Relaxed structures: Im-3m Li(100) on Pm-3m NiAl(111)

6 cells of Li(100) on 5 of NiAl(111), with [010] along [1-21]; the film is strained by +0.7% and −3.1% in the plane and +2.1% along its normal. The learned potential PET-MAD placed the film on the substrate, for up to three pairs of terminations. DFT then relaxed up to 6 Å on each side of the interface, with the rest of the substrate held and the rest of the film rigid, and the same atoms of each slab alone.

The interface (Al35Li42Ni35), relaxed in r2SCAN+rVV10:
112
Lattice="0 6.9988 0 -10.1019 -3.4994 0 0 0 35.84" pbc="T T F"
Al -8.085 -2.334 7.077
Al -6.065 1.165 7.077
Al -2.024 1.165 7.077
Al -4.045 4.665 7.077
Al -0.004 4.664 7.077
Ni -8.083 -0.001 7.887
Ni -4.043 -0.001 7.887
Ni -0.002 -0.001 7.887
Ni -6.063 3.498 7.887
Ni -2.022 3.498 7.887
Al -6.065 -1.168 8.578
Al -8.085 2.331 8.578
Al -4.044 2.331 8.578
Al -0.004 2.331 8.578
Al -2.024 5.831 8.578
Ni -8.085 -2.335 9.512
Ni -6.065 1.164 9.512
Ni -2.024 1.164 9.512
Ni -4.045 4.664 9.512
Ni -0.004 4.664 9.512
Al -8.083 -0.001 10.308
Al -4.042 -0.001 10.308
Al -6.063 3.498 10.308
Al -2.022 3.498 10.308
Al -0.002 6.997 10.308
Ni -6.063 -1.168 11.121
Ni -8.083 2.331 11.121
Ni -4.043 2.331 11.121
Ni -0.002 2.331 11.121
Ni -2.022 5.831 11.121
Al -8.084 -2.334 11.958
Al -6.063 1.165 11.958
Al -2.023 1.165 11.958
Al -4.043 4.664 11.958
Al -0.002 4.664 11.958
Ni -8.081 -0.001 12.785
Ni -4.04 0.001 12.795
Ni -10.101 3.498 12.784
Ni -6.059 3.502 12.792
Ni -2.019 3.502 12.791
Al -6.062 -1.163 13.598
Al -8.08 2.332 13.594
Al -4.041 2.331 13.596
Al -0.001 2.332 13.594
Al -2.02 5.835 13.598
Ni -4.04 4.669 14.434
Ni -8.079 -2.332 14.453
Ni -6.058 1.166 14.457
Ni -2.023 1.166 14.457
Ni -0.002 4.666 14.453
Al -10.1 -3.498 15.228
Al -8.081 0.002 15.23
Al -6.062 3.498 15.239
Al -2.018 3.498 15.239
Al -4.04 0.001 15.257
Ni -8.075 2.335 16.042
Ni -4.038 2.331 16.047
Ni -0.002 2.335 16.042
Ni -6.068 -1.165 16.053
Ni -2.009 5.834 16.053
Al -4.04 4.679 16.908
Al -8.085 -2.335 16.991
Al -10.094 1.164 16.992
Al -6.049 1.164 16.99
Al -2.03 1.164 16.99
Ni -10.075 -3.49 17.552
Ni -8.104 0.008 17.555
Ni -4.038 -0.018 17.623
Ni -6.025 3.523 17.589
Ni -2.053 3.525 17.587
Li -7.95 2.348 18.516
Li -0.132 2.348 18.516
Li -6.291 -1.189 18.571
Li -4.038 2.409 18.573
Li -1.781 5.811 18.572
Li -4.037 5.086 19.43
Li -5.819 0.94 19.815
Li -2.269 0.939 19.817
Li -8.872 -2.664 19.889
Li -9.289 0.821 19.899
Li -6.068 3.752 20.335
Li -2.007 3.753 20.337
Li -7.386 -0.841 21.707
Li -0.681 6.166 21.694
Li -4.039 -0.782 21.827
Li -4.04 2.487 21.933
Li -7.605 2.384 22.021
Li -0.472 2.379 22.02
Li -9.088 -2.695 23.659
Li -9.088 0.804 23.659
Li -5.721 0.804 23.659
Li -2.353 0.804 23.659
Li -5.721 4.303 23.659
Li -2.353 4.303 23.659
Li -7.404 -0.942 25.378
Li -4.037 -0.942 25.378
Li -7.404 2.558 25.378
Li -4.037 2.558 25.378
Li -0.67 2.558 25.378
Li -0.67 6.057 25.378
Li -9.087 -2.684 27.1
Li -9.087 0.815 27.1
Li -5.72 0.815 27.1
Li -2.353 0.815 27.1
Li -5.72 4.314 27.1
Li -2.353 4.314 27.1
Li -7.404 -0.932 28.984
Li -4.036 -0.932 28.984
Li -7.404 2.567 28.984
Li -4.036 2.567 28.984
Li -0.669 2.567 28.984
Li -0.669 6.067 28.984

The strained slab of Im-3m Li(100) alone (Li42), relaxed in r2SCAN+rVV10:
42
Lattice="0 6.9988 0 -10.1019 -3.4994 0 0 0 24" pbc="T T F"
Li -7.407 -0.936 6.675
Li -4.04 -0.936 6.675
Li -7.407 2.564 6.675
Li -4.04 2.564 6.675
Li -0.673 2.564 6.675
Li -0.673 6.063 6.675
Li -9.091 -2.688 8.559
Li -9.091 0.811 8.559
Li -5.724 0.811 8.559
Li -2.357 0.811 8.559
Li -5.724 4.311 8.559
Li -2.357 4.311 8.559
Li -7.408 -0.944 10.282
Li -4.04 -0.944 10.282
Li -7.408 2.555 10.282
Li -4.04 2.555 10.282
Li -0.673 2.555 10.282
Li -0.673 6.055 10.282
Li -9.092 -2.698 12
Li -9.092 0.801 12
Li -5.724 0.801 12
Li -2.357 0.801 12
Li -5.724 4.301 12
Li -2.357 4.301 12
Li -7.408 -0.944 13.719
Li -4.041 -0.944 13.719
Li -7.408 2.555 13.719
Li -4.041 2.555 13.719
Li -0.673 2.555 13.719
Li -0.673 6.054 13.719
Li -9.091 -2.687 15.441
Li -9.091 0.812 15.441
Li -5.723 0.812 15.441
Li -2.356 0.812 15.441
Li -5.723 4.312 15.441
Li -2.356 4.312 15.441
Li -7.407 -0.935 17.325
Li -4.04 -0.935 17.325
Li -7.407 2.565 17.325
Li -4.04 2.565 17.325
Li -0.673 2.565 17.325
Li -0.673 6.064 17.325

The interface (Al35Li42Ni35), relaxed in r2SCAN+rVV10:
112
Lattice="0 6.9988 0 -10.1019 -3.4994 0 0 0 35.84" pbc="T T F"
Ni -10.101 -1.168 6.961
Ni -6.06 -1.168 6.961
Ni -8.08 2.332 6.961
Ni -4.04 2.332 6.961
Ni -2.019 5.831 6.961
Al -8.082 -2.333 7.473
Al -6.061 1.166 7.473
Al -2.02 1.166 7.473
Al -4.041 4.665 7.473
Al 0 4.665 7.473
Ni -8.081 0 8.308
Ni -4.04 0 8.308
Ni 0.001 0 8.308
Ni -6.06 3.499 8.308
Ni -2.02 3.499 8.308
Al -6.062 -1.167 9.217
Al -8.083 2.332 9.217
Al -4.042 2.332 9.217
Al -0.001 2.332 9.217
Al -2.022 5.832 9.217
Ni -8.084 -2.334 10.009
Ni -6.063 1.165 10.009
Ni -2.022 1.165 10.009
Ni -4.043 4.664 10.009
Ni -0.002 4.664 10.009
Al -8.082 -0.001 10.803
Al -4.042 -0.001 10.803
Al -0.001 -0.001 10.803
Al -6.062 3.499 10.803
Al -2.021 3.499 10.803
Ni -10.101 -1.166 11.654
Ni -6.06 -1.166 11.654
Ni -8.08 2.333 11.654
Ni -4.039 2.333 11.654
Ni -2.019 5.833 11.654
Al -8.078 -2.332 12.459
Al -6.055 1.166 12.468
Al -2.017 1.17 12.471
Al -4.037 4.67 12.471
Al 0.001 4.665 12.467
Ni -8.077 -0.002 13.323
Ni -4.022 0.014 13.323
Ni -10.096 3.497 13.312
Ni -6.058 3.498 13.312
Ni -2.029 3.512 13.325
Al -6.051 -1.162 14.104
Al -8.076 2.335 14.124
Al -4.038 2.338 14.144
Al 0.001 2.337 14.103
Al -2.013 5.837 14.143
Ni -8.075 -2.319 14.913
Ni -10.092 1.161 14.936
Ni -6.055 1.161 14.936
Ni -4.036 4.672 14.95
Ni -2.01 1.172 14.951
Al -4.017 0.008 15.813
Al -10.1 3.496 15.802
Al -6.047 3.497 15.802
Al -2.029 3.507 15.813
Al -8.073 0.021 15.853
Ni -6.02 -1.162 16.516
Ni -0.024 2.337 16.515
Ni -4.019 2.322 16.631
Ni -8.073 2.383 16.566
Ni -2.025 5.821 16.629
Al -8.072 -2.257 17.326
Al -1.963 1.137 17.418
Al -10.074 1.18 17.362
Al -6.069 1.18 17.361
Al -4.08 4.637 17.416
Li -3.946 -0.06 18.53
Li -2.094 3.441 18.528
Li -9.918 3.525 18.552
Li -6.226 3.526 18.554
Li -9.63 -0.81 18.999
Li -6.518 -0.81 18.996
Li -8.074 1.722 19.39
Li -4.323 2.143 19.555
Li -1.717 5.639 19.561
Li -1.566 1.447 20.413
Li -4.481 4.951 20.415
Li -8.078 -2.293 20.612
Li -9.778 0.152 21.675
Li -6.37 0.155 21.676
Li -9.929 3.205 21.897
Li -6.222 3.21 21.896
Li -3.223 0.004 21.995
Li -2.822 3.505 21.989
Li -8.075 -1.759 23.717
Li -8.075 1.74 23.717
Li -4.708 1.74 23.717
Li -1.341 1.74 23.717
Li -4.708 5.24 23.717
Li -1.341 5.24 23.717
Li -9.759 -0.005 25.436
Li -6.392 -0.005 25.436
Li -3.024 -0.005 25.436
Li -9.759 3.494 25.436
Li -6.392 3.494 25.436
Li -3.024 3.494 25.436
Li -8.075 -1.748 27.158
Li -8.075 1.751 27.158
Li -4.707 1.751 27.158
Li -1.34 1.751 27.158
Li -4.707 5.251 27.158
Li -1.34 5.251 27.158
Li -9.758 0.004 29.042
Li -6.391 0.004 29.042
Li -3.024 0.004 29.042
Li -9.758 3.504 29.042
Li -6.391 3.504 29.042
Li -3.024 3.504 29.042
